Relaxed structures: amorphous Co58P25B12Fe5

A learned potential made each cell by melting and quenching, and DFT then relaxed it at 0 K.

A cell of the glass, with its volume free (B12Co57Fe5P25), relaxed in r2SCAN:
99
Lattice="10.0886 0 0 0 10.0886 0 0 0 10.0886" pbc="T T T"
Co 6.457 2.229 0.2
B 8.36 2.786 0.204
P 8.502 6.642 0.235
Co 0.114 5.124 0.477
P 2.352 5.65 0.701
B 9.304 9.727 0.654
Co 1.625 7.729 0.927
Co 2.66 1.794 1.005
P 6.363 8.685 1.083
Fe 0.089 2.285 1.302
P 6.018 5.143 1.509
Co 4.264 8.433 1.549
Co 8.169 0.98 1.599
P 2.545 9.817 1.616
Co 4.717 3.323 1.739
Co 2.099 3.834 1.901
Co 8.345 8.557 2.068
P 6.093 1.671 2.229
Co 7.504 3.424 2.188
Co 3.877 5.722 2.327
Co 8.53 5.934 2.266
Co 0.283 9.886 2.391
P 9.693 4.171 2.517
Co 6.176 7.05 2.588
Co 1.296 5.908 2.699
P 0.131 7.694 2.683
Co 6.387 9.809 2.884
Co 2.31 8.286 3.216
P 3.3 2.662 3.309
B 8.452 0.064 3.446
Co 3.783 0.317 3.469
Co 1.554 1.487 3.544
Co 9.097 2.085 3.603
P 4.285 7.499 3.553
B 2.686 4.826 3.739
Co 5.901 4.838 3.92
Co 5.263 2.354 4.127
Co 0.962 3.837 4.075
B 7.24 2.832 4.231
P 7.515 6.382 4.198
Fe 9.845 6.446 4.443
Co 8.437 4.426 4.526
P 1.829 9.722 4.637
Fe 7.83 8.587 4.733
P 5.489 9.541 4.74
Co 7.207 0.892 4.953
Co 3.309 6.288 5.047
Co 9.831 0.129 5.121
B 1.528 5.358 5.098
Co 5.766 7.239 5.229
P 0.536 2.16 5.348
Co 3.344 3.683 5.339
Co 3.591 8.859 5.69
P 9.831 8.176 5.847
Co 2.631 1.182 6.008
Co 6.416 3.485 5.976
P 5.023 5.191 6.026
Co 8.652 2.401 6.087
P 4.707 2.048 6.188
Co 0.376 4.117 6.447
Co 8.284 6.633 6.414
Co 0.961 6.573 6.581
P 8.281 4.446 6.849
B 2.709 7.437 6.752
Co 6.046 9.376 6.763
P 7.46 0.982 7.23
P 2.194 3.027 7.19
Fe 2.85 5.226 7.219
Co 1.397 9.015 7.217
Co 8.576 9.147 7.312
Co 4.561 7.023 7.441
Co 0.473 1.457 7.566
P 3.926 9.903 7.603
Co 4.489 3.634 7.693
Co 6.493 5.383 7.767
P 6.902 7.64 7.857
Co 5.419 1.321 8.182
Co 7.491 2.979 8.217
P 0.55 5.244 8.323
Co 2.846 1.51 8.575
Co 9.809 7.285 8.656
Fe 2.233 6.862 8.76
Co 9.766 3.3 8.995
B 9.739 9.37 8.959
B 5.953 3.894 9.064
Co 5.469 9.006 9.124
Co 8.629 0.969 9.222
B 1.175 8.541 9.193
Co 2.117 3.926 9.366
B 6.727 0.448 9.489
Co 3.031 9.238 9.532
B 1.185 2.124 9.572
Co 7.93 8.667 9.644
P 4.296 2.695 9.775
P 4.151 7.34 9.752
Co 4.353 5.119 9.867
Co 6.292 6.772 9.939
Co 0.981 0.25 10.087
Co 7.555 4.64 10.071

A cell of the glass, with its volume free (B12Co59Fe5P25), relaxed in r2SCAN:
101
Lattice="10.2077 0 0 0 10.2077 0 0 0 10.2077" pbc="T T T"
Co 1.343 4.971 0.149
Co 7.147 6.204 0.102
P 5.789 7.851 0.088
Co 7.788 8.887 0.233
P 10.187 7.125 0.26
Fe 0.187 9.38 0.305
B 0.047 1.287 0.434
P 4.322 2.492 0.4
P 3.34 5.853 0.568
Co 2.098 2.171 0.748
Co 5.104 4.581 0.724
B 9.16 4.245 0.777
P 6.942 0.655 0.914
Co 2.389 10.059 0.956
Co 3.831 7.905 1.109
B 8.974 0.277 1.335
Fe 8.55 2.382 1.492
Co 6.113 2.568 1.746
Co 9.532 5.855 1.838
Co 5.761 9.287 1.796
Co 7.456 4.596 1.89
P 7.938 7.411 1.898
Co 0.491 3.536 2.041
Co 1.153 7.459 2.115
Co 5.913 6.642 2.22
Co 4.098 1.248 2.291
P 1.714 5.388 2.259
Co 0.41 1.065 2.355
B 3.721 9.522 2.437
B 5.628 4.613 2.648
Co 9.345 9.009 2.645
P 1.456 9.434 2.794
Co 3.741 6.026 2.893
P 2.354 2.368 2.991
B 4.544 8.05 3.006
Co 7.448 0.682 3.097
B 5.663 1.653 3.521
P 9.221 2.466 3.545
Co 4.506 3.27 3.668
Fe 7.819 5.92 3.799
P 10.137 6.709 3.849
Co 7.078 8.275 3.775
Co 7.151 3.17 4.018
Co 2.239 4.342 4.033
Fe 5.199 9.912 4.068
Co 9.69 4.534 4.314
Co 2.954 8.927 4.337
Co 5.633 5.265 4.47
Co 0.858 2.351 4.623
P 8.643 9.488 4.644
Co 3.275 1.196 4.733
Co 0.614 10.094 4.669
Co 4.974 7.546 4.861
P 3.522 5.773 5.11
Co 8.602 1.344 5.298
Co 5.654 1.736 5.566
B 6.755 6.827 5.595
Co 8.757 7.283 5.623
B 5.984 3.76 5.661
Co 0.936 6.258 5.72
P 1.197 4.088 5.849
P 1.233 8.399 5.826
Co 3.973 3.655 5.963
Co 7.635 4.956 5.982
B 7.483 2.833 6.092
Co 6.953 8.998 6.135
Co 4.507 9.785 6.34
Co 3.121 7.473 6.418
P 0.287 1.292 6.525
Co 9.458 3.274 6.608
B 3.839 1.574 6.686
Co 9.57 9.509 6.714
Co 2.183 10.178 6.796
Co 5.205 5.654 6.862
Co 2.085 2.449 7.013
P 5.27 7.85 7.052
P 9.329 5.767 7.204
Co 7.233 0.943 7.357
B 5.304 1.132 7.597
Co 6.124 3.256 7.586
Co 7.295 6.849 7.754
Co 0.999 4.714 7.866
P 2.332 6.322 8.003
P 8.242 2.644 8.232
P 8.023 9.336 8.285
P 0.98 9.13 8.36
Co 5.762 9.39 8.543
Co 9.485 7.779 8.552
Co 3.626 1.071 8.704
Co 0.943 1.026 8.787
P 5.872 5.089 8.844
Co 4.188 7.297 8.829
Co 3.541 4.693 8.857
P 1.951 3.137 9.044
Co 9.246 5.472 9.396
Co 5.999 1.66 9.481
P 3.534 9.243 9.518
Co 8.522 0.94 9.575
Co 9.976 3.052 9.649
Co 1.899 7.657 9.633
Fe 7.331 3.681 9.898

A cell of the glass, with its volume free (B12Co57Fe5P25), relaxed in r2SCAN:
99
Lattice="10.092 0 0 0 10.092 0 0 0 10.092" pbc="T T T"
Co 3.803 0.929 0.063
P 1.073 3.629 0.117
P 4.481 3.062 0.378
P 2.087 9.583 0.448
Co 9.989 5.398 0.527
P 9.468 1.494 0.813
P 8.074 4.403 0.956
Co 7.246 1.536 1.082
Co 1.04 7.757 1.072
B 7.038 9.617 1.056
B 5.336 10.069 1.155
Co 9.022 9.59 1.336
Co 2.521 2.84 1.46
Co 6.337 5.653 1.54
Co 5.829 8.071 1.723
Co 2.297 5.613 1.825
Co 8.419 7.262 1.824
Fe 9.946 3.359 1.954
Co 4.863 1.756 2.116
Co 4.33 4.284 2.207
Co 3.761 9.418 2.306
P 0.17 6.185 2.479
P 4.421 6.454 2.488
Co 1.186 9.984 2.546
Co 7.496 3.464 2.767
P 2.987 1.236 2.982
B 2.474 3.969 3.134
Co 7.106 9.589 3.147
B 6.651 1.638 3.158
Fe 8.907 1.353 3.325
B 5.619 3.201 3.266
P 7.03 6.773 3.398
P 9.405 9.01 3.35
Co 1.796 7.424 3.45
Co 1.365 2.374 3.738
Co 0.819 4.846 4.041
Co 5.841 5.06 4.022
P 9.168 3.549 4.124
Co 3.91 2.846 4.222
Co 3.276 5.548 4.193
Co 9.194 7.083 4.207
Co 5.019 7.836 4.21
Fe 5.125 0.541 4.349
P 3.089 9.165 4.421
B 7.289 0.996 4.713
P 0.31 0.991 5.026
Co 6.32 2.704 5.018
B 2.342 3.808 5
Co 0.949 8.981 5.119
P 0.882 6.552 5.397
Co 8.555 9.626 5.359
Co 2.744 1.011 5.515
P 6.451 8.965 5.497
Fe 7.01 6.75 5.689
Co 2.954 7.411 5.749
Co 8.633 2.232 5.804
B 4.772 1.898 5.945
Co 9.163 4.98 5.89
P 6.935 4.521 6.046
Co 4.676 5.422 6.034
Co 0.959 2.844 6.163
B 5.067 7.341 6.323
Co 4.407 9.326 6.312
Co 3.389 3.198 6.576
Co 2.172 5.258 6.592
Co 6.651 0.75 6.722
Co 9.493 7.566 6.674
Co 0.414 0.51 7.165
P 1.409 8.417 7.242
Co 5.642 3.376 7.36
P 2.233 1.718 7.676
P 8.243 9.214 7.697
Co 4.444 1.314 7.836
P 9.557 2.466 7.813
Co 6.124 8.292 7.772
Co 8.001 3.965 7.929
B 4.027 4.651 7.863
P 9.149 5.857 7.925
Co 5.886 5.748 8.014
Fe 3.694 7.092 7.985
Co 0.548 4.293 8.224
B 4.569 9.472 8.31
Co 2.608 9.775 8.329
B 2.458 5.243 8.594
Co 1.052 6.738 8.582
P 6.641 2.052 8.81
Co 8.526 0.923 8.948
Co 2.858 3.273 9.029
Co 0.274 9.132 9.131
Co 6.079 0.095 9.392
Co 7.774 5.947 9.566
Co 1.204 1.383 9.707
Co 7.618 8.43 9.73
Co 6.363 3.905 9.791
P 5.881 7.027 9.804
Co 4.208 5.235 9.873
P 9.423 7.403 9.923
Co 4.154 8.557 9.996
P 2.708 6.863 10.091

A cell of the glass, with its volume free (B12Co59Fe5P25), relaxed in r2SCAN:
101
Lattice="10.1556 0 0 0 10.1556 0 0 0 10.1556" pbc="T T T"
B 1.253 8.228 0.079
Fe 7.581 2.133 0.245
Co 0.934 2.663 0.328
Co 3.037 7.325 0.316
Co 6.823 8.368 0.506
B 2.068 5.461 0.552
Co 9.374 8.474 0.717
P 2.65 1.476 0.775
Co 3.332 3.631 0.812
P 4.825 5.386 1.033
Co 5.438 0.38 1.249
P 7.742 10.151 1.216
Co 9.682 0.864 1.287
Co 6.958 6.03 1.404
P 9.318 6.083 1.38
Co 3.019 9.549 1.387
B 0.857 9.368 1.536
Co 5.735 2.993 1.758
Co 8.426 3.947 1.937
Co 0.873 4.669 1.923
Fe 4.917 7.635 1.863
Co 1.003 7.223 2.045
Co 3.121 5.823 2.198
P 0.01 2.68 2.39
B 2.912 7.868 2.553
Co 3.598 1.763 2.65
Co 7.721 1.436 2.937
B 3.582 3.769 3.016
Co 8.695 7.325 3.017
Co 6.704 9.186 2.951
Co 9.364 9.431 2.954
Co 5.369 5.128 3.204
Co 1.499 9.175 3.433
P 5.422 0.873 3.455
P 6.318 7.065 3.485
P 6.983 3.467 3.64
B 2.09 5.052 3.582
Co 3.908 9.373 3.676
Co 1.633 3.186 3.855
Co 0.118 1.127 4.015
Co 7.818 5.451 3.99
Co 0.163 5.534 4.056
B 0.387 7.59 4.132
P 2.285 1.03 4.162
Co 2.331 6.951 4.247
Co 5.022 2.826 4.297
Co 9.092 3.274 4.369
P 7.975 9.98 4.576
Co 3.65 4.859 4.816
B 9.133 6.876 5.13
Co 7.37 7.886 5.104
Co 4.8 7.281 5.339
Co 5.764 9.796 5.255
Co 9.779 8.934 5.415
Co 7.329 1.729 5.517
Co 6.32 4.477 5.627
P 0.807 4.122 5.68
B 3.987 9.082 5.737
Co 2.223 9.824 5.85
P 9.495 1.322 6.002
Co 1.499 2.063 6.109
B 3.048 6.257 6.086
Co 9.094 5.052 6.201
P 4.222 3.364 6.326
Co 0.877 6.68 6.304
B 2.695 7.918 6.291
Co 4.12 1.182 6.392
B 1.022 8.577 6.819
P 7.944 3.443 6.851
Co 7.825 9.602 6.941
Co 2.389 4.554 7.03
P 6.269 7.102 6.985
P 6.07 0.698 7.129
Co 8.444 7.268 7.106
Co 4.742 5.369 7.205
Co 0.338 0.23 7.529
Co 6.008 2.8 7.623
Co 5.015 8.852 7.564
P 2.425 0.889 7.781
Co 8.276 1.605 7.872
Fe 0.157 3.25 7.901
Co 7.124 5.256 7.883
P 9.746 5.862 8.101
P 3.492 6.739 8.287
Co 3.581 2.766 8.363
Fe 2.429 8.666 8.359
Co 0.076 8.127 8.563
Co 1.563 6.187 8.936
P 8.156 8.685 8.9
Co 6.584 0.247 9.157
P 2.003 4.049 9.186
P 9.763 1.458 9.345
Co 5.444 6.728 9.342
Co 3.82 0.48 9.378
Fe 5.567 4.249 9.491
Co 8.288 6.61 9.601
Co 1.271 0.112 9.875
P 5.157 2.114 9.863
Co 9.884 4.692 9.905
P 4.757 8.797 9.93
P 7.701 4.465 10.053
